Relaxed structures: P63/mmc MnSb(10-10) on I4/m Ba2CaWO6(112)

2 cells of MnSb(10-10) on 1 of Ba2CaWO6(112), with [0001] along [11-1]; the film is strained by +2.8% and +1.6% in the plane and −2.4% along its normal. The learned potential PET-MAD placed the film on the substrate, for up to three pairs of terminations. DFT then relaxed up to 6 Å on each side of the interface, with the rest of the substrate held and the rest of the film rigid, and the same atoms of each slab alone.

The interface (14 Ba, 7 Ca, 16 Mn, 42 O, 16 Sb and 7 W atoms), relaxed in r2SCAN+rVV10:
102
Lattice="5.9258 0 0 0 8.3789 0 0 0 48" pbc="T T F"
O 2.257 8.37 7.016
O 4.606 4.196 7.064
Ca 0.295 8.373 7.944
Ba 3.056 2.011 8.042
Ba 3.057 6.352 8.049
O 0.136 2.302 8.197
O 0.151 6.066 8.215
W 5.855 4.183 8.364
O 1.758 4.173 8.977
O 4.311 8.374 9.671
O 1.525 0.033 9.836
O 4.895 4.179 9.883
W 2.965 8.373 11.048
O 3.018 1.917 11.111
Ca 2.935 4.186 11.062
O 2.953 6.454 11.056
Ba 5.922 1.959 11.179
Ba 0.003 6.404 11.181
O 1.609 0 12.453
O 4.326 8.325 12.453
O 1.363 4.189 12.7
O 4.572 4.244 12.7
O 5.892 2.269 14.02
Ca 0.004 0 14.058
Ba 2.967 2.095 14.058
W 0.004 4.189 14.058
O 0.042 6.11 14.096
Ba 2.967 6.284 14.058
O 1.362 4.135 15.416
O 4.571 4.189 15.416
O 4.325 0 15.662
O 1.608 0.054 15.662
W 2.966 0 17.021
Ba 0.003 2.095 17.021
Ca 2.966 4.189 17.021
Ba 0.003 6.284 17.021
O 2.928 6.458 16.983
O 3.004 1.921 17.059
O 1.607 0 18.379
O 4.324 8.325 18.379
O 1.361 4.189 18.625
O 4.57 4.244 18.625
O 5.89 2.269 19.945
Ca 0.002 0 19.984
Ba 2.965 2.095 19.984
W 0.002 4.189 19.984
O 0.04 6.11 20.022
Ba 2.965 6.284 19.984
O 1.36 4.135 21.342
O 4.569 4.189 21.342
O 4.323 0 21.588
O 1.606 0.054 21.588
Ba 0.029 2.021 22.84
O 2.982 1.93 22.944
Ba 0.024 6.38 22.88
O 2.968 6.464 22.909
W 2.97 0.007 22.97
Ca 2.977 4.201 22.959
O 1.122 4.222 24.271
O 1.533 8.348 24.269
O 4.222 0.012 24.393
O 4.114 4.23 25.024
O 0.02 2.3 25.458
O 5.824 6.101 25.556
W 5.88 4.207 25.717
Ba 2.715 2.103 25.808
Ba 2.729 6.351 25.911
Ca 5.913 0.058 26.021
O 1.205 4.354 27.091
O 1.738 0.348 27.568
Sb 4.74 2.716 28.401
Sb 4.863 6.74 28.56
Mn 3.209 0.452 29.021
Mn 0.642 4.624 29.126
Mn 0.482 0.564 29.192
Mn 3.542 4.716 29.741
Sb 2.02 2.582 30.523
Sb 1.969 6.786 30.533
Sb 4.974 0.497 31.673
Sb 5.14 4.682 31.858
Mn 0.578 2.535 32.922
Mn 3.54 2.585 32.888
Mn 0.579 6.828 32.931
Mn 3.542 6.781 32.892
Sb 2.065 0.496 34.082
Sb 2.065 4.685 34.082
Sb 5.028 2.591 35.244
Sb 5.028 6.78 35.244
Mn 0.584 0.496 36.406
Mn 3.547 0.496 36.406
Mn 0.584 4.685 36.406
Mn 3.547 4.685 36.406
Sb 2.065 2.591 37.568
Sb 2.065 6.78 37.568
Sb 5.028 0.496 38.73
Sb 5.028 4.685 38.73
Mn 0.584 2.591 39.891
Mn 3.547 2.591 39.891
Mn 0.584 6.78 39.891
Mn 3.547 6.78 39.891
Sb 2.065 0.496 41.053
Sb 2.065 4.685 41.053

The slab of I4/m Ba2CaWO6(112) alone (14 Ba, 7 Ca, 42 O and 7 W atoms), relaxed in r2SCAN+rVV10:
70
Lattice="5.9258 0 0 0 8.3789 0 0 0 33.6" pbc="T T F"
O 4.606 4.196 6.844
O 2.257 8.37 6.795
Ca 0.295 8.373 7.724
Ba 3.056 2.011 7.822
Ba 3.057 6.352 7.829
O 0.136 2.302 7.976
O 0.151 6.066 7.995
W 5.855 4.183 8.144
O 1.758 4.173 8.757
O 4.311 8.374 9.451
O 1.525 0.033 9.616
O 4.895 4.179 9.663
Ca 2.935 4.186 10.842
O 2.953 6.454 10.836
W 2.965 8.373 10.828
O 3.018 1.917 10.891
Ba 5.922 1.959 10.959
Ba 0.003 6.404 10.96
O 1.609 0 12.233
O 4.326 8.325 12.233
O 1.363 4.189 12.479
O 4.572 4.244 12.479
Ca 0.004 0 13.838
Ba 2.967 2.095 13.838
O 5.892 2.269 13.799
W 0.004 4.189 13.838
Ba 2.967 6.284 13.838
O 0.042 6.11 13.876
O 1.362 4.135 15.196
O 4.571 4.189 15.196
O 4.325 0 15.442
O 1.608 0.054 15.442
W 2.966 0 16.8
O 3.004 1.921 16.839
Ba 0.003 2.095 16.8
Ca 2.966 4.189 16.8
Ba 0.003 6.284 16.8
O 2.928 6.458 16.762
O 1.607 0 18.159
O 4.324 8.325 18.159
O 1.361 4.189 18.405
O 4.57 4.244 18.405
O 5.89 2.269 19.725
Ca 0.002 0 19.763
Ba 2.965 2.095 19.763
W 0.002 4.189 19.763
O 0.04 6.11 19.802
Ba 2.965 6.284 19.763
O 1.36 4.135 21.122
O 4.569 4.189 21.122
O 4.323 0 21.368
O 1.606 0.054 21.368
Ba 0.009 1.971 22.643
Ba 0.015 6.424 22.645
O 2.913 6.46 22.71
W 2.97 0.006 22.774
O 2.976 1.929 22.769
Ca 2.998 4.194 22.761
O 1.028 4.197 23.931
O 4.411 8.347 23.98
O 1.623 0.004 24.147
O 4.151 4.209 24.861
W 0.065 4.196 25.448
O 5.778 2.306 25.565
O 5.8 6.084 25.588
Ba 2.865 2.026 25.761
Ba 2.861 6.372 25.771
Ca 5.631 0.006 25.89
O 3.673 0.01 26.784
O 1.291 4.182 26.762

The strained slab of P63/mmc MnSb(10-10) alone (16 Mn and 16 Sb atoms), relaxed in r2SCAN+rVV10:
32
Lattice="5.9258 0 0 0 8.3789 0 0 0 25.92" pbc="T T F"
Sb 4.123 3.457 6.575
Sb 4.123 7.646 6.575
Mn 2.712 1.362 7.755
Mn 5.534 1.362 7.756
Mn 2.712 5.552 7.755
Mn 5.534 5.551 7.756
Sb 1.16 3.457 8.745
Sb 1.16 7.646 8.745
Sb 4.123 1.362 10.14
Sb 4.123 5.551 10.14
Mn 2.619 3.457 11.188
Mn 5.627 3.457 11.187
Mn 2.619 7.646 11.188
Mn 5.627 7.646 11.187
Sb 1.16 1.362 12.379
Sb 1.16 5.551 12.379
Sb 4.123 3.457 13.541
Sb 4.123 7.646 13.541
Mn 2.641 1.362 14.703
Mn 5.604 1.362 14.703
Mn 2.641 5.551 14.703
Mn 5.604 5.551 14.703
Sb 1.16 3.457 15.865
Sb 1.16 7.646 15.865
Sb 4.123 1.362 17.027
Sb 4.123 5.551 17.027
Mn 2.641 3.457 18.189
Mn 5.604 3.457 18.189
Mn 2.641 7.646 18.189
Mn 5.604 7.646 18.189
Sb 1.16 1.362 19.351
Sb 1.16 5.551 19.351

The interface (14 Ba, 7 Ca, 16 Mn, 42 O, 16 Sb and 7 W atoms), relaxed in r2SCAN+rVV10:
102
Lattice="5.9258 0 0 0 8.3789 0 0 0 48" pbc="T T F"
O 1.465 4.168 6.957
O 4.47 4.214 6.956
W 0.003 4.184 8.019
O 5.894 2.238 8.209
O 0.042 6.133 8.224
Ba 2.973 2.39 8.305
Ba 2.961 5.981 8.303
Ca 0.005 8.377 8.288
O 1.362 4.155 9.593
O 4.578 4.201 9.592
O 1.643 0.049 9.697
O 4.29 8.356 9.697
O 3.009 1.911 11.147
Ba 0.008 2.188 11.076
Ba 0.006 6.189 11.079
O 2.92 6.461 11.094
W 2.968 8.374 11.127
Ca 2.969 4.187 11.167
O 1.609 0 12.473
O 4.326 8.325 12.473
O 1.363 4.189 12.72
O 4.572 4.244 12.72
O 5.892 2.269 14.04
Ca 0.004 0 14.078
Ba 2.967 2.095 14.078
W 0.004 4.189 14.078
O 0.042 6.11 14.116
Ba 2.967 6.284 14.078
O 1.362 4.135 15.436
O 4.571 4.189 15.436
O 4.325 0 15.682
O 1.608 0.054 15.682
W 2.966 0 17.041
Ba 0.003 2.095 17.041
Ca 2.966 4.189 17.041
Ba 0.003 6.284 17.041
O 2.928 6.458 17.003
O 3.004 1.921 17.079
O 1.607 0 18.399
O 4.324 8.325 18.399
O 1.361 4.189 18.645
O 4.57 4.244 18.645
Ca 0.002 0 20.004
Ba 2.965 2.095 20.004
O 5.89 2.269 19.965
W 0.002 4.189 20.004
O 0.04 6.11 20.042
Ba 2.965 6.284 20.004
O 1.36 4.135 21.362
O 4.569 4.189 21.362
O 4.323 0 21.608
O 1.606 0.054 21.608
Ba 0.004 2.086 22.922
Ca 2.964 4.183 22.903
Ba 0.001 6.273 22.949
O 2.92 6.46 22.909
O 3.008 1.908 22.999
W 2.964 8.371 22.984
O 1.625 0 24.38
O 4.293 8.313 24.387
O 1.413 4.155 24.501
O 4.51 4.223 24.505
O 5.887 2.279 25.619
O 0.04 6.076 25.647
W 0 4.177 25.827
Ba 2.967 2.267 25.864
Ba 2.959 6.094 25.906
Ca 5.925 8.367 25.918
O 1.399 4.152 27.159
O 4.525 4.177 27.159
Sb 5.924 1.703 28.654
Sb 5.923 6.619 28.667
Mn 1.4 4.154 29.181
Mn 4.522 4.156 29.181
Mn 4.415 8.348 29.95
Mn 1.506 8.349 29.95
Sb 2.96 2.172 30.621
Sb 2.961 6.148 30.621
Sb 5.923 4.158 31.775
Sb 5.923 8.352 32.168
Mn 4.431 2.133 33.05
Mn 1.489 2.133 33.05
Mn 1.488 6.191 33.051
Mn 4.431 6.19 33.051
Sb 2.96 4.162 34.246
Sb 2.96 8.351 34.246
Sb 5.923 2.067 35.408
Sb 5.923 6.256 35.408
Mn 1.478 4.162 36.57
Mn 4.441 4.162 36.57
Mn 1.478 8.351 36.57
Mn 4.441 8.351 36.57
Sb 2.96 2.067 37.732
Sb 2.96 6.256 37.732
Sb 5.923 4.162 38.894
Sb 5.923 8.351 38.894
Mn 1.478 2.067 40.056
Mn 4.441 2.067 40.056
Mn 1.478 6.256 40.056
Mn 4.441 6.256 40.056
Sb 2.96 4.162 41.218
Sb 2.96 8.351 41.218

The slab of I4/m Ba2CaWO6(112) alone (14 Ba, 7 Ca, 42 O and 7 W atoms), relaxed in r2SCAN+rVV10:
70
Lattice="5.9258 0 0 0 8.3789 0 0 0 33.6" pbc="T T F"
O 1.465 4.168 6.717
O 4.47 4.214 6.716
W 0.003 4.184 7.779
O 5.894 2.238 7.969
O 0.042 6.133 7.984
Ca 0.005 8.377 8.048
Ba 2.973 2.39 8.065
Ba 2.961 5.981 8.063
O 1.362 4.155 9.353
O 4.578 4.201 9.352
O 1.643 0.049 9.457
O 4.29 8.356 9.457
Ba 0.008 2.188 10.836
Ba 0.006 6.189 10.839
O 3.009 1.911 10.907
Ca 2.969 4.187 10.927
O 2.92 6.461 10.854
W 2.968 8.374 10.887
O 1.609 0 12.233
O 4.326 8.325 12.233
O 1.363 4.189 12.479
O 4.572 4.244 12.48
Ca 0.004 0 13.838
Ba 2.967 2.095 13.838
O 5.892 2.269 13.8
W 0.004 4.189 13.838
Ba 2.967 6.284 13.838
O 0.042 6.11 13.876
O 1.362 4.135 15.196
O 4.571 4.189 15.196
O 4.325 0 15.442
O 1.608 0.054 15.443
W 2.966 0 16.801
O 3.004 1.921 16.839
Ba 0.003 2.095 16.801
Ca 2.966 4.189 16.801
Ba 0.003 6.284 16.801
O 2.928 6.458 16.762
O 1.607 0 18.159
O 4.324 8.325 18.159
O 1.361 4.189 18.405
O 4.57 4.244 18.405
O 5.89 2.269 19.725
Ca 0.002 0 19.764
Ba 2.965 2.095 19.764
W 0.002 4.189 19.764
O 0.04 6.11 19.802
Ba 2.965 6.284 19.764
O 1.36 4.135 21.122
O 4.569 4.189 21.122
O 4.323 0 21.368
O 1.606 0.054 21.368
W 2.964 0.006 22.706
O 3.005 1.918 22.746
Ca 2.964 4.192 22.673
O 2.923 6.468 22.689
Ba 0.002 2.194 22.767
Ba 0 6.19 22.767
O 1.637 0.016 24.143
O 4.29 8.332 24.143
O 1.362 4.183 24.244
O 4.566 4.222 24.244
Ba 2.968 2.377 25.522
Ba 2.959 6.01 25.519
Ca 0.001 0.002 25.555
O 5.895 2.243 25.597
O 0.033 6.142 25.621
W 0.001 4.194 25.822
O 1.453 4.165 26.888
O 4.474 4.206 26.887
